Relaxed structures: Fd-3m YPt2(110) on Fm-3m TiN(100)

2 cells of YPt2(110) on 9 of TiN(100), with [1-12] along [011]; the film is strained by +1.9% and −4.0% in the plane and +1.5% along its normal. The learned potential PET-MAD placed the film on the substrate, for up to three pairs of terminations. DFT then relaxed up to 6 Å on each side of the interface, with the rest of the substrate held and the rest of the film rigid, and the same atoms of each slab alone.

The strained slab of Fd-3m YPt2(110) alone (40 Pt and 20 Y atoms), relaxed in r2SCAN+rVV10:
60
Lattice="-8.9787 0 0 -2.9929 -8.9787 0 0 0 25.6" pbc="T T F"
Pt -8.553 -8.421 6.786
Pt -3.42 -8.026 6.787
Pt -2.567 -3.932 6.786
Pt -6.414 -3.536 6.787
Y -10.362 -6.477 7.835
Y -4.604 -5.481 7.836
Y -4.376 -1.989 7.837
Y -7.596 -0.991 7.84
Pt -5.986 -8.225 7.884
Pt -8.978 -3.735 7.885
Pt -7.482 -5.981 8.093
Pt -1.496 -1.491 8.094
Pt -8.13 -8.251 9.374
Pt -3.842 -8.201 9.376
Pt -2.144 -3.762 9.375
Pt -6.835 -3.713 9.376
Pt -10.476 -8.207 10.626
Pt -4.489 -3.717 10.627
Y -5.975 -6.558 10.713
Pt -3.009 -5.975 10.718
Y -8.998 -5.397 10.713
Y -8.969 -2.07 10.715
Pt -6.002 -1.486 10.716
Y -3.012 -0.906 10.713
Pt -8.235 -8.228 12.055
Pt -3.739 -8.224 12.055
Pt -6.731 -3.734 12.055
Pt -2.249 -3.739 12.055
Pt -5.987 -8.226 13.419
Y -10.453 -6.562 13.422
Pt -7.483 -5.981 13.422
Y -4.51 -5.4 13.422
Pt -8.979 -3.736 13.419
Y -4.467 -2.073 13.422
Pt -1.497 -1.492 13.422
Y -7.502 -0.911 13.422
Pt -8.225 -8.216 14.803
Pt -3.745 -8.229 14.797
Pt -6.738 -3.74 14.797
Pt -2.239 -3.727 14.803
Y -5.95 -6.587 16.026
Y -9 -5.386 16.021
Y -8.943 -2.098 16.026
Y -3.014 -0.897 16.021
Pt -10.477 -8.248 16.108
Pt -2.973 -5.987 16.119
Pt -4.491 -3.758 16.108
Pt -5.966 -1.497 16.119
Pt -8.478 -8.415 17.838
Pt -3.501 -8.036 17.832
Pt -2.492 -3.926 17.838
Pt -6.494 -3.547 17.832
Pt -7.486 -5.979 18.4
Pt -1.5 -1.489 18.4
Pt -5.989 -8.224 18.473
Pt -8.982 -3.735 18.473
Y -10.335 -6.464 18.805
Y -4.633 -5.497 18.81
Y -4.35 -1.974 18.805
Y -7.626 -1.008 18.81

The interface (54 N, 40 Pt, 54 Ti and 20 Y atoms), relaxed in r2SCAN+rVV10:
168
Lattice="-8.9787 0 0 -2.9929 -8.9787 0 0 0 38.4" pbc="T T F"
N -8.977 -5.986 6.678
N -5.984 -5.986 6.678
N -2.992 -5.986 6.678
N -8.977 -2.993 6.678
N -5.984 -2.993 6.678
N -2.992 -2.993 6.678
N -8.977 0 6.678
N -5.984 0 6.678
N -2.991 0 6.678
Ti -10.475 -7.485 6.861
Ti -7.482 -7.485 6.861
Ti -4.489 -7.485 6.861
Ti -7.482 -4.492 6.861
Ti -4.489 -4.492 6.861
Ti -1.496 -4.492 6.861
Ti -7.482 -1.499 6.861
Ti -4.489 -1.499 6.861
Ti -1.496 -1.499 6.861
N -10.475 -7.484 8.841
N -7.482 -7.484 8.841
N -4.49 -7.484 8.841
N -7.482 -4.491 8.841
N -4.49 -4.491 8.841
N -1.497 -4.491 8.841
N -7.483 -1.498 8.841
N -4.49 -1.498 8.841
N -1.497 -1.498 8.841
Ti -8.981 -5.988 8.861
Ti -5.988 -5.988 8.861
Ti -2.995 -5.988 8.861
Ti -8.981 -2.995 8.861
Ti -5.988 -2.995 8.861
Ti -2.995 -2.995 8.861
Ti -5.988 -0.002 8.861
Ti -2.995 -0.002 8.861
Ti -0.002 -0.002 8.861
Ti -10.478 -7.482 10.942
Ti -7.485 -7.482 10.942
Ti -4.492 -7.482 10.942
Ti -7.485 -4.49 10.942
Ti -4.492 -4.49 10.942
Ti -1.499 -4.49 10.942
Ti -7.485 -1.497 10.942
Ti -4.492 -1.497 10.942
Ti -1.499 -1.497 10.942
N -8.979 -5.987 10.971
N -5.986 -5.987 10.971
N -2.993 -5.987 10.971
N -8.979 -2.994 10.971
N -5.986 -2.994 10.971
N -2.993 -2.994 10.971
N -5.986 -0.001 10.971
N -2.993 -0.001 10.971
N -0.001 -0.001 10.971
N -7.486 -7.485 13.029
N -4.49 -7.489 13.034
N -7.482 -4.488 13.029
N -1.5 -4.484 13.034
N -10.478 -7.482 13.051
Ti -8.978 -5.977 13.078
Ti -5.989 -5.996 13.078
Ti -2.995 -5.986 13.087
N -4.49 -4.49 13.051
Ti -8.978 -2.985 13.079
Ti -5.982 -2.992 13.109
Ti -2.994 -2.987 13.098
N -7.481 -1.494 13.067
N -4.494 -1.5 13.067
N -1.498 -1.497 13.054
Ti -5.993 -0.001 13.108
Ti -2.997 -0.01 13.078
Ti -0.002 -0.007 13.098
Ti -7.495 -7.521 15.124
Ti -4.492 -7.487 15.131
Ti -7.473 -4.452 15.124
Ti -1.498 -4.485 15.132
Ti -10.468 -7.509 15.181
N -8.975 -5.982 15.158
N -5.993 -5.991 15.158
N -2.995 -5.986 15.158
Ti -4.501 -4.464 15.181
N -8.977 -2.981 15.203
N -5.99 -2.987 15.227
N -2.995 -2.991 15.215
Ti -7.467 -1.483 15.241
Ti -4.508 -1.511 15.241
Ti -1.498 -1.497 15.159
N -5.985 -0.007 15.227
N -2.998 -0.013 15.203
N -0.002 -0.003 15.214
Ti -6.051 -6.065 17.145
Ti -2.996 -5.987 17.115
Ti -8.916 -5.908 17.144
N -7.487 -7.469 17.208
N -7.481 -4.504 17.209
Ti -5.961 -8.963 17.279
Ti -8.91 -8.864 17.273
Ti -3.107 -8.934 17.254
N -4.5 -7.45 17.261
N -10.468 -4.524 17.263
Ti -6.059 -3.107 17.274
Ti -9.006 -3.009 17.28
Ti -2.882 -3.038 17.256
N -1.498 -1.497 17.269
N -10.468 -7.439 17.421
N -4.501 -4.533 17.421
N -7.488 -1.473 17.409
N -4.487 -1.52 17.409
Pt -1.498 -1.49 19.614
Pt -5.983 -8.16 19.804
Y -10.453 -6.681 19.762
Y -4.515 -5.277 19.763
Pt -8.984 -3.798 19.807
Y -4.408 -1.86 19.755
Y -7.567 -1.123 19.755
Pt -7.484 -5.979 19.994
Pt -8.384 -8.373 20.768
Pt -3.648 -8.205 20.85
Pt -2.342 -3.754 20.849
Pt -6.584 -3.587 20.77
Pt -10.477 -8.231 22.384
Y -5.967 -6.549 22.45
Pt -2.998 -5.978 22.357
Y -9.003 -5.41 22.449
Pt -4.49 -3.718 22.385
Y -9.021 -2.111 22.397
Pt -5.992 -1.489 22.443
Y -2.956 -0.867 22.396
Pt -8.199 -8.188 23.643
Pt -6.769 -3.772 23.643
Pt -3.751 -8.224 23.68
Pt -2.237 -3.736 23.68
Pt -5.988 -8.224 25.051
Y -10.454 -6.56 25.054
Pt -7.484 -5.98 25.054
Y -4.511 -5.399 25.054
Pt -8.98 -3.735 25.051
Y -4.468 -2.071 25.054
Pt -1.498 -1.49 25.054
Y -7.503 -0.909 25.054
Pt -8.229 -8.222 26.425
Pt -3.747 -8.226 26.424
Pt -6.739 -3.737 26.424
Pt -2.243 -3.733 26.425
Pt -3.004 -5.976 27.737
Pt -5.997 -1.487 27.737
Pt -10.476 -8.213 27.825
Y -5.96 -6.549 27.775
Y -9.008 -5.41 27.773
Pt -4.49 -3.724 27.825
Y -8.953 -2.059 27.775
Y -3.022 -0.921 27.773
Pt -8.158 -8.264 29.085
Pt -3.816 -8.194 29.079
Pt -2.172 -3.774 29.085
Pt -6.809 -3.704 29.079
Pt -7.484 -5.983 30.344
Pt -1.498 -1.493 30.344
Pt -5.985 -8.227 30.555
Pt -8.978 -3.738 30.555
Y -10.353 -6.462 30.716
Y -4.614 -5.504 30.721
Y -4.367 -1.972 30.716
Y -7.607 -1.015 30.721
Pt -8.534 -8.427 31.69
Pt -3.441 -8.025 31.686
Pt -2.548 -3.938 31.69
Pt -6.434 -3.536 31.686

The strained slab of Fd-3m YPt2(110) alone (40 Pt and 20 Y atoms), relaxed in r2SCAN+rVV10:
60
Lattice="-8.9787 0 0 -2.9929 -8.9787 0 0 0 25.6" pbc="T T F"
Y -10.285 -6.444 6.828
Y -4.576 -5.45 6.835
Y -4.3 -1.954 6.829
Y -7.569 -0.961 6.835
Pt -5.957 -8.212 7.043
Pt -8.95 -3.723 7.042
Pt -7.436 -5.952 7.168
Pt -1.45 -1.463 7.168
Pt -3.494 -7.994 7.776
Pt -6.488 -3.505 7.777
Pt -8.388 -8.361 7.888
Pt -2.401 -3.872 7.888
Pt -10.496 -8.518 9.466
Y -5.912 -6.649 9.545
Pt -2.741 -6.062 9.5
Pt -4.51 -4.028 9.466
Y -8.904 -2.159 9.544
Pt -5.734 -1.572 9.501
Y -8.897 -5.396 9.568
Y -2.911 -0.907 9.569
Pt -8.244 -8.183 10.781
Pt -3.725 -8.217 10.813
Pt -6.718 -3.728 10.813
Pt -2.258 -3.693 10.781
Pt -5.986 -8.222 12.178
Y -10.453 -6.559 12.181
Pt -7.482 -5.978 12.181
Y -4.509 -5.397 12.181
Pt -8.979 -3.733 12.178
Y -4.467 -2.069 12.181
Pt -1.496 -1.488 12.181
Y -7.502 -0.907 12.181
Pt -8.227 -8.22 13.552
Pt -3.745 -8.225 13.551
Pt -6.738 -3.735 13.551
Pt -2.241 -3.731 13.552
Y -5.958 -6.547 14.902
Pt -3.002 -5.975 14.864
Y -9.006 -5.409 14.9
Y -8.951 -2.057 14.902
Pt -5.995 -1.485 14.864
Y -3.02 -0.919 14.9
Pt -10.474 -8.211 14.952
Pt -4.488 -3.722 14.952
Pt -8.156 -8.262 16.212
Pt -3.814 -8.192 16.206
Pt -2.171 -3.772 16.212
Pt -6.807 -3.702 16.206
Pt -7.483 -5.981 17.471
Pt -1.497 -1.492 17.471
Pt -5.983 -8.226 17.682
Pt -8.976 -3.736 17.682
Y -10.351 -6.46 17.843
Y -4.612 -5.502 17.848
Y -4.365 -1.971 17.843
Y -7.605 -1.013 17.848
Pt -8.532 -8.425 18.817
Pt -3.439 -8.023 18.813
Pt -2.546 -3.936 18.817
Pt -6.432 -3.534 18.813

The interface (54 N, 40 Pt, 54 Ti and 20 Y atoms), relaxed in r2SCAN+rVV10:
168
Lattice="-8.9787 0 0 -2.9929 -8.9787 0 0 0 40.32" pbc="T T F"
N -8.977 -5.986 7.381
N -5.984 -5.986 7.381
N -2.992 -5.986 7.381
N -8.977 -2.993 7.381
N -5.984 -2.993 7.381
N -2.992 -2.993 7.381
N -8.977 0 7.381
N -5.984 0 7.381
N -2.991 0 7.381
Ti -10.475 -7.485 7.563
Ti -7.482 -7.485 7.563
Ti -4.489 -7.485 7.563
Ti -7.482 -4.492 7.563
Ti -4.489 -4.492 7.563
Ti -1.496 -4.492 7.563
Ti -7.482 -1.499 7.563
Ti -4.489 -1.499 7.563
Ti -1.496 -1.499 7.563
N -10.475 -7.484 9.544
N -7.482 -7.484 9.544
N -4.49 -7.484 9.544
N -7.482 -4.491 9.544
N -4.49 -4.491 9.544
N -1.497 -4.491 9.544
N -7.483 -1.498 9.544
N -4.49 -1.498 9.544
N -1.497 -1.498 9.544
Ti -8.981 -5.988 9.564
Ti -5.988 -5.988 9.564
Ti -2.995 -5.988 9.564
Ti -8.981 -2.995 9.564
Ti -5.988 -2.995 9.564
Ti -2.995 -2.995 9.564
Ti -5.988 -0.002 9.564
Ti -2.995 -0.002 9.564
Ti -0.002 -0.002 9.564
Ti -10.478 -7.482 11.645
Ti -7.485 -7.482 11.645
Ti -4.492 -7.482 11.645
Ti -7.485 -4.49 11.645
Ti -4.492 -4.49 11.645
Ti -1.499 -4.49 11.645
Ti -7.485 -1.497 11.645
Ti -4.492 -1.497 11.645
Ti -1.499 -1.497 11.645
N -8.979 -5.987 11.674
N -5.986 -5.987 11.674
N -2.993 -5.987 11.674
N -8.979 -2.994 11.674
N -5.986 -2.994 11.674
N -2.993 -2.994 11.674
N -5.986 -0.001 11.674
N -2.993 -0.001 11.674
N -0.001 -0.001 11.674
N -7.489 -7.482 13.739
N -4.492 -7.482 13.741
N -4.493 -4.486 13.749
N -1.502 -4.488 13.745
N -4.495 -1.496 13.742
Ti -8.97 -8.971 13.788
Ti -5.994 -8.974 13.785
N -10.48 -7.487 13.751
Ti -8.977 -5.978 13.781
Ti -6.005 -5.999 13.777
Ti -2.995 -5.978 13.771
N -7.486 -4.489 13.753
Ti -8.991 -3.008 13.802
Ti -5.996 -2.998 13.781
Ti -2.98 -2.971 13.788
N -7.487 -1.498 13.761
N -1.499 -1.496 13.764
Ti -0.017 -0.019 13.789
Ti -10.496 -7.486 15.845
Ti -7.498 -7.488 15.839
Ti -4.483 -4.485 15.838
Ti -4.507 -1.514 15.846
Ti -4.484 -7.473 15.857
N -8.986 -5.985 15.907
N -5.999 -5.983 15.887
N -2.998 -5.983 15.903
Ti -7.498 -4.48 15.878
Ti -1.517 -4.491 15.86
N -8.992 -2.994 15.934
N -6.001 -2.996 15.878
N -2.994 -2.982 15.923
Ti -7.492 -1.49 15.899
Ti -1.497 -1.494 15.903
N -5.995 -0.003 15.898
N -2.999 -0.004 15.901
N -0.01 0 15.886
Ti -8.912 -8.949 17.921
Ti -6.056 -8.947 17.921
N -10.477 -7.465 17.888
Ti -8.986 -5.993 17.925
Ti -5.994 -6.029 17.894
Ti -2.986 -5.95 17.931
N -4.483 -4.487 17.863
Ti -6.022 -2.996 17.866
N -4.508 -1.483 17.95
Ti -0.045 -0.013 17.894
N -7.485 -7.47 17.997
N -4.534 -7.467 17.978
N -1.511 -4.5 17.992
Ti -9.015 -3.075 17.971
Ti -2.975 -2.933 17.973
N -7.517 -4.518 18.092
N -7.452 -1.541 18.122
N -1.491 -1.46 18.183
Pt -10.899 -7.841 19.897
Pt -4.714 -4.129 19.88
Y -6.937 -1.614 20.604
Y -1.266 -0.983 20.636
Pt -8.366 -8.105 20.882
Y -7.142 -5.153 20.895
Pt -2.357 -3.611 21.078
Pt -4.075 -1.489 21.061
Y -4.01 -6.569 21.199
Pt -9.855 -5.78 21.369
Pt -8.918 -3.242 21.902
Pt -6.139 -8.168 22.187
Pt -10.579 -8.225 22.417
Pt -4.641 -3.793 22.414
Y -2.395 -1.993 23.64
Pt -3.916 -8.2 23.689
Y -8.39 -6.566 23.736
Pt -6.963 -3.728 23.659
Y -5.463 -0.958 23.662
Pt -5.475 -5.972 23.775
Y -2.436 -5.311 23.826
Pt -8.383 -1.433 23.834
Pt -6.181 -8.277 25.033
Pt -9.209 -3.74 24.989
Pt -10.673 -8.145 25.079
Pt -4.716 -3.688 25.078
Pt -8.434 -8.197 26.439
Y -3.922 -6.533 26.443
Pt -9.93 -5.952 26.443
Y -6.957 -5.371 26.442
Pt -2.448 -3.707 26.439
Y -6.915 -2.044 26.443
Pt -3.944 -1.463 26.443
Y -0.971 -0.882 26.442
Pt -10.731 -8.202 27.734
Pt -4.745 -3.712 27.734
Pt -6.208 -8.225 27.859
Pt -9.201 -3.736 27.859
Y -8.332 -6.562 29.129
Pt -5.259 -6.016 29.109
Y -2.42 -5.385 29.099
Y -2.346 -2.073 29.129
Pt -8.252 -1.527 29.109
Y -5.413 -0.895 29.099
Pt -3.96 -8.41 29.171
Pt -6.953 -3.92 29.171
Pt -10.627 -8.165 30.393
Pt -4.641 -3.675 30.393
Pt -5.894 -7.915 30.916
Pt -8.887 -3.425 30.916
Pt -9.875 -5.852 31.541
Pt -3.889 -1.363 31.541
Pt -8.356 -8.118 31.69
Pt -2.37 -3.629 31.69
Y -6.989 -5.388 31.96
Y -1.003 -0.898 31.96
Y -3.713 -6.379 32.068
Y -6.706 -1.89 32.068
Pt -10.891 -8.421 32.991
Pt -4.906 -3.932 32.991

The strained slab of Fd-3m YPt2(110) alone (40 Pt and 20 Y atoms), relaxed in r2SCAN+rVV10:
60
Lattice="-8.9787 0 0 -2.9929 -8.9787 0 0 0 26.88" pbc="T T F"
Pt -10.96 -8.37 6.901
Pt -4.973 -3.881 6.901
Y -3.801 -6.363 7.897
Y -7.044 -5.352 7.934
Y -6.794 -1.874 7.895
Y -1.058 -0.862 7.934
Pt -8.412 -8.125 8.176
Pt -2.425 -3.635 8.178
Pt -9.914 -5.845 8.319
Pt -3.929 -1.356 8.319
Pt -5.965 -7.9 8.974
Pt -8.956 -3.41 8.972
Pt -10.659 -8.145 9.479
Pt -4.673 -3.655 9.479
Pt -4.003 -8.401 10.701
Pt -6.996 -3.912 10.701
Y -8.374 -6.547 10.77
Pt -5.284 -5.995 10.77
Y -2.435 -5.366 10.801
Y -2.389 -2.057 10.771
Pt -8.277 -1.506 10.77
Y -5.428 -0.878 10.8
Pt -6.249 -8.202 12.041
Pt -9.242 -3.712 12.042
Pt -10.76 -8.16 12.113
Pt -4.774 -3.671 12.113
Pt -8.481 -8.172 13.471
Y -3.969 -6.508 13.474
Pt -9.977 -5.927 13.474
Y -7.004 -5.346 13.474
Pt -2.495 -3.683 13.471
Y -6.962 -2.019 13.474
Pt -3.991 -1.438 13.474
Y -1.018 -0.857 13.474
Pt -10.778 -8.177 14.765
Pt -4.792 -3.688 14.765
Pt -6.255 -8.201 14.891
Pt -9.248 -3.711 14.891
Pt -5.306 -5.991 16.141
Y -2.467 -5.36 16.13
Pt -8.299 -1.502 16.141
Y -5.46 -0.871 16.13
Pt -4.007 -8.385 16.202
Y -8.379 -6.537 16.161
Pt -7 -3.896 16.202
Y -2.393 -2.048 16.161
Pt -10.674 -8.14 17.425
Pt -4.688 -3.651 17.425
Pt -5.941 -7.89 17.947
Pt -8.934 -3.401 17.947
Pt -9.922 -5.828 18.572
Pt -3.936 -1.338 18.572
Pt -8.403 -8.093 18.721
Pt -2.417 -3.604 18.721
Y -7.035 -5.363 18.991
Y -1.05 -0.874 18.991
Y -3.76 -6.354 19.1
Y -6.753 -1.865 19.1
Pt -10.938 -8.396 20.023
Pt -4.952 -3.907 20.023
